Relaxed surfaces of MnPd2 (P-3m1)

Miller indices refer to the conventional cell with roughly a = 2.8 Å, c = 6.8 Å. A slab's termination, or an adsorbate's site, needn't be the most stable one. Unless it was free, the lattice is the bulk crystal's, which may come from another functional.

A (0001) slab (8 Mn and 16 Pd atoms), relaxed in r2SCAN:
24
Lattice="4.916 0 0 0 5.6184 0 0 0 24.8982" pbc="T T F"
Pd 1.606 0.029 7.17
Pd 4.064 1.376 7.17
Pd 1.606 2.838 7.17
Pd 4.064 4.185 7.17
Mn 2.455 1.468 9.21
Mn 4.913 2.746 9.21
Mn 2.455 4.277 9.21
Mn 4.913 5.555 9.21
Pd 3.306 0.015 11.282
Pd 0.848 1.39 11.282
Pd 3.306 2.824 11.282
Pd 0.848 4.199 11.282
Pd 1.68 0.015 13.616
Pd 4.138 1.39 13.616
Pd 1.68 2.824 13.616
Pd 4.138 4.199 13.616
Mn 2.531 1.468 15.688
Mn 0.073 2.746 15.688
Mn 2.531 4.277 15.688
Mn 0.073 5.555 15.688
Pd 3.38 0.029 17.728
Pd 0.922 1.376 17.728
Pd 3.38 2.838 17.728
Pd 0.922 4.185 17.728
